Relaxed structures from a DFT study of the aqueous equilibrium [Y(HO2)(H2O)6]²⁺ ⇌ [Y(HO2)(OH)(H2O)5]⁺ + H⁺; ligand, in any protonation state: peroxide

They can include metastable forms and fragments. Learned potentials proposed many of the starting structures.

A dissolved species (15 H, 9 O and 1 Y atoms, charge +2, singlet), relaxed in B3LYP-D4 in a continuum of water:
25
pbc="F F F"
Y -0.046 0.034 0.135
O 1.38 0.851 -2.532
O 0.42 1.401 -1.581
O 2.365 -0.223 -0.21
O -1.398 -0.198 2.168
O 1.177 1.089 1.923
O 0.454 -2.116 1.08
O -2.254 -0.638 -0.548
O 0.114 -1.418 -1.825
O -1.24 2.126 0.391
H 1.37 1.499 -3.256
H 2.528 0.086 -1.123
H 2.725 -1.123 -0.167
H -1.241 0.424 2.896
H -2.362 -0.25 2.075
H 2.108 1.271 1.72
H 0.824 1.897 2.328
H -0.177 -2.5 1.709
H 0.782 -2.852 0.541
H -2.315 -0.983 -1.453
H -3.003 -0.03 -0.44
H 0.624 -0.864 -2.456
H 0.609 -2.247 -1.741
H -1.313 2.674 -0.407
H -2.132 2.091 0.771

A dissolved species (13 H, 8 O and 1 Y atoms, charge +2, singlet), relaxed in B3LYP-D4 in a continuum of water:
22
pbc="F F F"
Y -0.257 -0.03 0.073
O -1.446 -1.595 1.448
O -1.703 -0.172 1.731
O 0.864 -1.985 -0.772
O 0.166 2.04 1.264
O 1.438 -0.611 1.684
O -1.959 -0.978 -1.357
O 1.594 0.88 -1.18
O -1.252 1.706 -1.26
H -0.91 -1.888 2.207
H 1.209 -1.93 -1.678
H 0.393 -2.832 -0.724
H 1.032 2.46 1.139
H 0.018 2.024 2.223
H 2.135 -1.223 1.398
H 1.889 0.103 2.161
H -2.104 -1.935 -1.277
H -1.913 -0.8 -2.31
H 1.599 1.821 -1.416
H 2.501 0.67 -0.906
H -1.099 2.619 -0.965
H -2.196 1.655 -1.483

A dissolved species (17 H, 10 O and 1 Y atoms, charge +2, singlet), relaxed in B3LYP-D4 in a continuum of water:
28
pbc="F F F"
Y 0.185 -0.024 -0.122
O -2.486 0.388 1.688
O -1.632 1.204 0.832
O 2.45 -0.165 0.83
O 0.923 -2.355 0.044
O 0.129 -1.141 -2.319
O -0.984 1.528 -1.64
O 0.789 2.115 0.94
O -0.09 -0.739 2.203
O -1.866 -1.31 -0.296
O 1.842 0.952 -1.638
H -3.175 1.009 1.977
H 2.707 -1.016 1.218
H 2.652 0.506 1.501
H 0.668 -2.914 -0.707
H 0.639 -2.832 0.84
H 0.584 -0.671 -3.035
H -0.745 -1.375 -2.669
H -1.749 1.648 -1.039
H -1.339 1.138 -2.455
H -0.126 2.287 1.251
H 1.031 2.861 0.37
H 0.552 -0.369 2.829
H -0.967 -0.4 2.48
H -2.453 -0.97 0.414
H -1.81 -2.269 -0.166
H 2.696 1.156 -1.225
H 1.575 1.757 -2.11

A dissolved species (11 H, 7 O and 1 Y atoms, charge +2, singlet), relaxed in B3LYP-D4 in a continuum of water:
19
pbc="F F F"
Y 0.314 0.072 0.071
O 1.733 0.83 1.562
O 2.122 -0.588 1.442
O 0.317 -2.196 -0.6
O 1.686 0.372 -1.825
O -1.7 0.059 -1.203
O -1.16 -0.466 1.833
O -0.227 2.366 -0.002
H 0.077 2.992 0.675
H -2.388 0.734 -1.093
H 0.745 -2.879 -0.059
H 1.897 1.254 -2.173
H -1.084 -0.056 2.709
H 1.847 -0.983 2.29
H 1.632 -0.22 -2.593
H -1.068 2.714 -0.341
H -2.107 -0.619 1.683
H -2.166 -0.773 -1.384
H -0.468 -2.611 -0.992

A dissolved species with 12 outer waters (37 H, 20 O and 1 Y atoms, charge +2, singlet), relaxed in B3LYP-D4 in a continuum of water:
58
pbc="F F F"
Y -0.274 0 0.225
O -1.42 -1.292 1.92
O -1.749 0.137 1.928
O 0.456 -2.141 -0.72
O 0.627 2.015 1.341
O 1.641 -0.682 1.599
O -2.078 -0.874 -1.043
O 1.278 0.709 -1.437
O -1.487 1.793 -0.77
H -0.851 -1.395 2.738
H 0.634 -1.983 -1.68
H -0.265 -2.812 -0.719
H 1.611 1.998 1.348
H 0.347 1.986 2.29
H 2.166 -1.43 1.23
H 2.294 0.05 1.694
H -2.237 -1.844 -1.044
H -2.942 -0.403 -1.021
H 1.294 1.664 -1.725
H 2.221 0.449 -1.278
H -1.257 2.726 -0.57
H -2.467 1.71 -0.787
O 3.819 -0.095 -0.873
H 4.508 -0.095 -1.554
H 3.709 -1.031 -0.585
O 1.275 3.276 -2.229
H 2.162 3.667 -2.24
H 0.793 3.747 -1.51
O -0.432 1.485 3.808
H -1.056 0.979 3.216
H -0.977 2.112 4.305
O -0.234 4.135 -0.105
H 0.131 3.548 0.599
H -0.485 4.97 0.316
O -1.813 -3.577 -1.236
H -1.671 -3.593 -2.217
H -2.266 -4.399 -0.997
O -4.382 0.52 1.9
H -3.406 0.311 1.963
H -4.838 -0.301 2.14
O -4.088 0.933 -0.744
H -4.884 1.149 -1.25
H -4.365 0.809 0.203
O 3.319 1.479 1.312
H 3.701 1.033 0.52
H 4.061 1.734 1.88
O 0.834 -1.299 -3.305
H 0.967 -0.439 -2.843
H 1.68 -1.498 -3.734
O 3.01 -2.534 0.127
H 2.121 -2.69 -0.267
H 3.383 -3.401 0.345
O 0.337 -1.293 3.963
H 0.985 -1.125 3.242
H 0.135 -0.395 4.29
O -1.165 -3.205 -3.848
H -1.881 -2.833 -4.385
H -0.531 -2.466 -3.72

A dissolved species with 12 outer waters (39 H, 21 O and 1 Y atoms, charge +2, singlet), relaxed in B3LYP-D4 in a continuum of water:
61
pbc="F F F"
Y 0.138 0.212 -0.024
O 1.72 1.276 -2.627
O 0.728 1.742 -1.668
O 2.521 -0.042 -0.337
O -1.204 -0.204 2.023
O 1.385 0.78 1.967
O 0.072 -2.111 0.386
O -2.119 0.064 -0.853
O 0.377 -0.978 -2.196
O -0.757 2.421 0.584
H 1.591 1.889 -3.401
H 2.754 0.23 -1.241
H 2.977 -0.905 -0.164
H -1.301 0.56 2.625
H -2.105 -0.575 1.851
H 2.248 1.189 1.802
H 0.917 1.345 2.621
H 0.162 -2.41 1.322
H 0.606 -2.71 -0.185
H -2.189 -0.155 -1.819
H -2.632 0.899 -0.74
H 0.966 -0.342 -2.666
H 0.878 -1.821 -2.128
H -0.196 3.166 0.254
H -1.668 2.588 0.247
O -3.527 -1.29 1.114
H -3.155 -0.986 0.256
H -3.467 -2.258 1.088
O 1.695 -3.293 -1.452
H 1.714 -4.217 -1.74
H 2.514 -3.137 -0.922
O -1.249 2.32 -3.375
H -1.903 2.93 -3.004
H -0.602 2.127 -2.636
O 0.981 4.145 -0.652
H 1.06 3.27 -1.133
H 1.807 4.242 -0.153
O 0.174 -2.387 3.082
H -0.438 -3.045 3.489
H -0.339 -1.558 2.962
O 3.627 -2.441 0.247
H 4.587 -2.56 0.188
H 3.386 -2.572 1.205
O 1.087 2.909 -4.703
H 0.152 2.904 -4.393
H 1.384 3.826 -4.599
O 2.878 -2.737 2.824
H 1.914 -2.57 2.958
H 3.328 -2.103 3.403
O -0.575 2.191 3.29
H -0.745 2.563 2.395
H -0.747 2.897 3.93
O -3.304 2.504 -0.427
H -4.067 2.603 0.165
H -3.498 3.059 -1.199
O -2.01 -0.36 -3.534
H -1.808 0.599 -3.636
H -1.141 -0.754 -3.313
O -1.467 -4.299 4.184
H -2.016 -3.979 4.917
H -2.103 -4.654 3.542

A dissolved species with 12 outer waters (41 H, 22 O and 1 Y atoms, charge +2, singlet), relaxed in B3LYP-D4 in a continuum of water:
64
pbc="F F F"
Y 0.082 -0.105 0.272
O -2.498 -0.029 2.333
O -1.53 0.885 1.742
O 2.325 -0.142 1.462
O 1.244 -2.274 0.181
O -0.296 -1.156 -2.045
O -1.173 1.364 -1.172
O 0.646 2.156 0.917
O -0.086 -1.373 2.61
O -1.891 -1.586 0.309
O 1.773 0.53 -1.269
H -3.349 0.49 2.311
H 2.505 -1.096 1.391
H 2.234 0.043 2.429
H 1.54 -2.583 -0.702
H 0.692 -2.999 0.546
H -0.054 -0.548 -2.779
H -1.218 -1.441 -2.223
H -1.733 2.023 -0.71
H -1.691 1.086 -1.967
H 0.557 2.393 1.861
H 1.407 2.678 0.558
H 0.536 -0.977 3.259
H -0.969 -1.096 2.915
H -2.386 -1.176 1.064
H -1.628 -2.479 0.625
H 2.684 0.81 -1.044
H 1.627 0.646 -2.236
O -0.643 -3.785 1.481
H -0.431 -3.179 2.223
H -0.772 -4.668 1.859
O -0.181 2.128 3.598
H -0.704 2.751 4.123
H -0.819 1.64 2.988
O -3.016 -1.812 -2.155
H -2.826 -1.821 -1.187
H -3.321 -2.701 -2.389
O 1.68 -2.946 -2.509
H 1.398 -3.853 -2.707
H 0.849 -2.41 -2.464
O -2.758 0.688 -3.299
H -2.257 0.601 -4.124
H -2.961 -0.235 -3.028
O -2.799 2.845 0.564
H -2.48 3.709 0.865
H -2.291 2.16 1.1
O 1.643 0.22 4.056
H 1.025 0.994 4.087
H 2.134 0.203 4.89
O -4.731 1.474 2.043
H -4.259 2.152 1.509
H -5.028 1.94 2.84
O 1.015 0.425 -3.865
H 0.827 1.136 -4.494
H 1.636 -0.207 -4.31
O 4.135 1.248 -0.026
H 3.682 0.71 0.665
H 5.028 0.886 -0.128
O 2.735 3.593 -0.077
H 3.412 2.879 -0.051
H 3.049 4.267 0.544
O 2.658 -1.568 -4.713
H 3.6 -1.369 -4.603
H 2.422 -2.137 -3.942

A dissolved species with 12 outer waters (41 H, 22 O and 1 Y atoms, charge +2, singlet), relaxed in B3LYP-D4 in a continuum of water:
64
pbc="F F F"
Y 0.045 -0.082 0.206
O 1.2 0.365 -2.849
O 0.01 -0.149 -2.179
O -1.722 1.555 -0.355
O 0.168 -2.456 0.73
O 2.201 -0.965 -0.651
O 1.605 -0.326 2.057
O 1.482 1.752 -0.627
O 0.009 1.965 1.83
O -1.438 -0.627 2.075
O -1.916 -1.264 -0.81
H 0.828 0.837 -3.643
H -2.049 1.445 -1.278
H -2.522 1.612 0.223
H 0.284 -3.123 0.007
H -0.596 -2.752 1.247
H 2.265 -0.804 -1.607
H 2.542 -1.877 -0.5
H 2.04 -1.209 2.159
H 2.348 0.3 1.916
H 1.024 2.621 -0.626
H 1.58 1.484 -1.574
H -0.083 2.791 1.315
H 0.777 2.136 2.43
H -1.627 0.086 2.72
H -2.329 -0.939 1.802
H -2.734 -1.265 -0.261
H -1.73 -2.194 -1.007
O -0.038 1.645 -4.911
H 0.215 2.577 -5.006
H -0.894 1.657 -4.426
O -0.244 3.837 -0.241
H -0.516 4.717 -0.539
H -0.982 3.217 -0.44
O 2.134 2.707 3.4
H 2.796 2.396 2.742
H 2.275 2.15 4.18
O 3.058 -3.543 -0.243
H 3.845 -3.866 -0.707
H 2.278 -3.956 -0.685
O 3.468 1.635 1.264
H 4.356 1.424 0.944
H 2.894 1.732 0.467
O 2.995 -2.667 2.381
H 2.545 -3.311 2.948
H 3.026 -3.087 1.491
O -3.948 -1.017 0.98
H -4.742 -1.526 1.197
H -4.165 -0.062 1.106
O -2.15 1.713 3.419
H -2.098 2.071 4.317
H -1.326 1.996 2.946
O -0.112 -2.544 -3.274
H 0.506 -2.505 -4.019
H -0.079 -1.63 -2.853
O -2.065 1.161 -3.063
H -1.297 0.57 -2.78
H -2.77 0.561 -3.349
O -3.883 1.671 1.335
H -4.536 2.383 1.263
H -3.409 1.807 2.192
O 0.645 -4.175 -1.308
H 0.373 -3.632 -2.102
H 0.182 -5.023 -1.375

A dissolved species (12 H, 8 O and 1 Y atoms, charge +1, singlet), relaxed in B3LYP-D4 in a continuum of water:
21
pbc="F F F"
Y 0.025 0.001 0.08
O -1.893 -0.982 0.738
O -2.035 0.343 1.369
O 0.866 -0.038 2.353
O -0.507 -1.3 -1.942
O 0.393 2.309 0.8
O 0.86 -2.252 0.592
O -1.249 1.385 -1.462
O 1.947 0.252 -0.895
H -2.722 0.78 0.836
H 1.313 0.759 2.679
H 1.442 -0.784 2.586
H -1.163 -2.005 -1.822
H 0.249 -1.726 -2.377
H 0.959 2.847 0.223
H -0.389 2.855 0.978
H 1.57 -2.573 0.013
H 0.194 -2.957 0.596
H -1.267 1.079 -2.383
H -1.062 2.336 -1.5
H 2.469 -0.329 -1.463

A dissolved species (10 H, 7 O and 1 Y atoms, charge +1, singlet), relaxed in B3LYP-D4 in a continuum of water:
18
pbc="F F F"
Y -0.392 0.452 0.031
O -1.194 1.027 2.21
O -0.161 1.936 1.677
O 1.438 1.772 -0.794
O 1.345 -0.886 1.086
O -1.652 -1.532 0.525
O 0.343 -0.854 -1.857
O -1.889 1.301 -1.17
H -0.739 0.546 2.925
H 2.004 2.244 -0.162
H 2.036 1.396 -1.46
H 1.398 -1.841 0.923
H 2.261 -0.568 1.077
H -1.535 -2.313 -0.04
H -1.672 -1.867 1.436
H -0.11 -0.907 -2.713
H 1.064 -1.502 -1.884
H -2.545 1.596 -1.808

A dissolved species (14 H, 9 O and 1 Y atoms, charge +1, singlet), relaxed in B3LYP-D4 in a continuum of water:
24
pbc="F F F"
Y -0.091 -0.098 -0.125
O -1.15 0.695 -1.992
O -0.798 -0.757 -2.093
O -0.951 -2.338 0.412
O 2.001 0.54 1.076
O 1.333 1.321 -1.694
O -2.573 0.244 0.131
O 1.727 -1.65 -0.675
O -0.42 -0.37 2.307
O -0.428 2.217 0.629
H -0.311 0.436 2.837
H 1.943 0.817 -2.254
H -2.46 0.514 -0.82
H 0.18 2.855 0.223
H 1.897 0.957 1.946
H -1.09 -2.893 -0.371
H 1.7 -2.009 -1.576
H -3.102 -0.568 0.121
H -1.316 2.573 0.463
H -0.439 -2.885 1.028
H 2.635 -1.335 -0.548
H -1.276 -0.738 2.579
H 0.451 1.307 -2.163
H 2.535 1.164 0.559

A dissolved species (10 H, 7 O and 1 Y atoms, charge +1, singlet), relaxed in B3LYP-D4 in a continuum of water:
18
pbc="F F F"
Y 0.46 0.169 -0.247
O 2.318 1.107 -0.811
O 2.105 -0.153 -1.608
O -0.315 -1.913 -1.182
O 1.388 -1.055 1.59
O -0.989 1.294 -1.791
O 0.253 2.135 1.134
O -1.621 -0.247 0.993
H 0.029 -2.215 -2.037
H -1.26 -2.132 -1.183
H 2.334 -1.275 1.565
H 0.94 -1.854 1.913
H -1.936 1.079 -1.795
H -0.725 1.336 -2.724
H -0.269 2.118 1.952
H 1.056 2.639 1.344
H -1.749 0.1 1.891
H -2.019 -1.132 0.997

A dissolved species (10 H, 7 O and 1 Y atoms, charge +1, singlet), relaxed in B3LYP-D4 in a continuum of water:
18
pbc="F F F"
Y -0.416 0.423 0.031
O -1.2 0.994 2.217
O -0.179 1.909 1.672
O 1.415 1.727 -0.816
O 1.307 -0.92 1.106
O -1.675 -1.565 0.514
O 0.321 -0.932 -1.844
O -1.92 1.269 -1.165
H -0.733 0.516 2.926
H 1.971 2.216 -0.188
H 2.024 1.335 -1.461
H 1.374 -1.87 0.924
H 2.221 -0.592 1.125
H -1.544 -2.346 -0.047
H -1.698 -1.896 1.426
H 0.07 -0.65 -2.738
H 1.252 -1.201 -1.906
H -2.59 1.583 -1.778

A dissolved species (10 H, 7 O and 1 Y atoms, charge +1, singlet), relaxed in B3LYP-D4 in a continuum of water:
18
pbc="F F F"
Y -0.378 0.472 0.012
O -1.166 1.036 2.196
O -0.137 1.951 1.662
O 1.45 1.777 -0.836
O 1.36 -0.857 1.083
O -1.632 -1.519 0.492
O 0.38 -0.85 -1.88
O -1.873 1.332 -1.184
H -0.705 0.552 2.905
H 2.032 2.237 -0.21
H 2.034 1.389 -1.507
H 1.446 -1.804 0.891
H 2.267 -0.513 1.113
H -1.475 -2.311 -0.046
H -1.682 -1.83 1.41
H -0.263 -1.055 -2.577
H 0.863 -1.677 -1.718
H -2.521 1.671 -1.808

A dissolved species with 12 outer waters (36 H, 20 O and 1 Y atoms, charge +1, singlet), relaxed in B3LYP-D4 in a continuum of water:
57
pbc="F F F"
Y 0.338 -0.202 -0.004
O -1.213 -1.219 1.348
O -1.96 -0.054 0.867
O 2.032 -0.419 1.69
O -0.753 -1.446 -1.758
O 0.31 1.814 1.265
O 1.274 -2.465 0.015
O -0.511 1.512 -1.573
O 2.141 0.232 -1.306
H -2.612 -0.429 0.208
H 2.588 0.386 1.832
H 1.853 -0.806 2.584
H -0.695 -2.426 -1.75
H -0.847 -1.15 -2.702
H 0.224 2.694 0.85
H -0.01 1.869 2.203
H 1.649 -2.727 0.869
H 0.69 -3.203 -0.28
H -0.004 1.397 -2.412
H -0.263 2.42 -1.27
H 2.882 -0.387 -1.261
O -1.122 -0.836 3.922
H -1.223 -1.028 2.935
H -1.883 -1.235 4.368
O -3.489 -1.017 -1.122
H -2.647 -1.415 -1.423
H -3.545 -0.212 -1.685
O 2.977 2.631 -0.682
H 2.695 1.699 -0.974
H 3.696 2.896 -1.275
O -0.629 -4.077 -1.026
H -1.383 -4.028 -0.38
H -0.63 -4.966 -1.41
O -0.6 1.838 3.804
H 0.095 2.033 4.45
H -0.827 0.885 3.948
O -1.12 -0.46 -4.246
H -0.299 0.08 -4.216
H -1.831 0.151 -3.961
O 1.51 -1.454 4.155
H 0.529 -1.332 4.187
H 1.651 -2.411 4.205
O -2.499 -3.517 0.828
H -2.073 -2.637 1.031
H -3.348 -3.293 0.418
O 1.216 0.89 -3.643
H 1.716 1.633 -4.01
H 1.701 0.596 -2.802
O 0.543 3.818 -0.578
H 1.496 3.57 -0.692
H 0.451 4.748 -0.829
O 3.623 1.816 1.867
H 3.274 2.462 2.5
H 3.441 2.206 0.977
O -2.967 1.161 -2.78
H -2.165 1.44 -2.278
H -3.445 1.975 -2.997

A dissolved species with 12 outer waters (34 H, 19 O and 1 Y atoms, charge +1, singlet), relaxed in B3LYP-D4 in a continuum of water:
54
pbc="F F F"
Y -1.118 0.68 0.119
O -2.53 0.984 2.034
O -1.532 2.046 1.849
O 0.423 2.41 -0.254
O 0.45 -0.622 1.521
O -2.225 -1.466 0.102
O 0.196 -0.531 -1.526
O -2.448 1.508 -1.396
H -2.152 0.43 2.77
H 1.097 2.589 0.457
H 0.868 2.529 -1.126
H 0.435 -1.541 1.182
H 1.391 -0.32 1.378
H -1.538 -2.166 0.013
H -2.724 -1.694 0.933
H -0.23 -0.654 -2.413
H 1.131 -0.248 -1.686
H -3.166 0.959 -1.743
O -3.39 -2.077 2.46
H -3.449 -3.032 2.612
H -2.666 -1.762 3.044
O 2.943 0.175 0.934
H 2.968 0.23 -0.047
H 3.653 -0.454 1.205
O 0.339 2.248 3.742
H -0.405 2.113 3.089
H 0.48 1.375 4.139
O 0.102 -2.875 -0.127
H 0.309 -2.207 -0.821
H 0.397 -3.735 -0.46
O -1.037 1.934 -3.636
H -1.008 1.01 -3.954
H -1.568 1.848 -2.787
O 2.731 0.392 -1.839
H 3.325 -0.043 -2.468
H 2.429 1.228 -2.271
O 1.42 2.565 -2.788
H 1.711 3.405 -3.171
H 0.525 2.357 -3.188
O -1.194 -0.889 -3.832
H -0.95 -1.624 -4.413
H -2.052 -1.144 -3.406
O 2.214 2.7 1.752
H 2.611 1.818 1.568
H 1.613 2.549 2.52
O -1.265 -0.753 3.672
H -0.481 -0.736 3.076
H -0.948 -0.538 4.561
O -3.457 -1.391 -2.401
H -3.946 -2.211 -2.566
H -3.104 -1.476 -1.485
O 4.87 -1.593 1.812
H 4.463 -2.413 2.134
H 5.487 -1.884 1.122

A dissolved species with 12 outer waters (38 H, 21 O and 1 Y atoms, charge +1, singlet), relaxed in B3LYP-D4 in a continuum of water:
60
pbc="F F F"
Y 0.443 -0.637 -0.44
O -1.686 -1.306 0.179
O -1.57 0.103 0.562
O 0.987 -0.371 1.875
O 0.026 -2.269 -2.315
O 1.029 1.722 -0.163
O 1.126 -2.798 0.386
O -0.718 0.557 -2.219
O 2.437 -0.537 -1.469
H -2.254 0.587 0.03
H 0.275 -0.35 2.57
H 1.708 -0.945 2.209
H -0.945 -2.209 -2.493
H 0.453 -1.933 -3.12
H 1.475 2.053 -0.975
H 0.261 2.315 0.033
H 1.912 -2.756 0.976
H 1.26 -3.548 -0.238
H -1.481 0.04 -2.537
H -0.221 0.842 -3.028
H 2.705 -1.26 -2.053
O 4.302 -0.26 0.455
H 3.642 -0.375 -0.288
H 4.031 0.589 0.872
O -3.35 1.822 -0.453
H -2.664 2.509 -0.281
H -3.558 1.875 -1.398
O -0.961 -0.211 3.735
H -1.698 -0.762 3.39
H -1.264 0.71 3.574
O 1.088 -4.714 -1.593
H 0.68 -3.946 -2.052
H 1.912 -4.89 -2.073
O -2.6 -1.578 -2.298
H -3.437 -2.048 -2.421
H -2.45 -1.492 -1.314
O 2.588 1.865 -2.425
H 3.491 2.213 -2.463
H 2.653 0.9 -2.111
O -3.063 -1.545 2.434
H -2.584 -1.646 1.564
H -3.483 -2.397 2.62
O -1.17 3.215 0.516
H -1.061 4.178 0.521
H -1.414 2.969 1.446
O -4.251 1 2.16
H -4.146 1.216 1.213
H -3.933 0.073 2.243
O 3.159 -2.071 2.064
H 3.74 -2.471 2.726
H 3.713 -1.439 1.525
O -1.989 2.301 2.974
H -2.174 2.959 3.662
H -2.869 1.897 2.744
O 3.204 2.085 1.556
H 2.393 2.008 1.002
H 3.627 2.906 1.265
O 0.757 1.384 -4.342
H 0.408 2.19 -4.75
H 1.508 1.681 -3.769
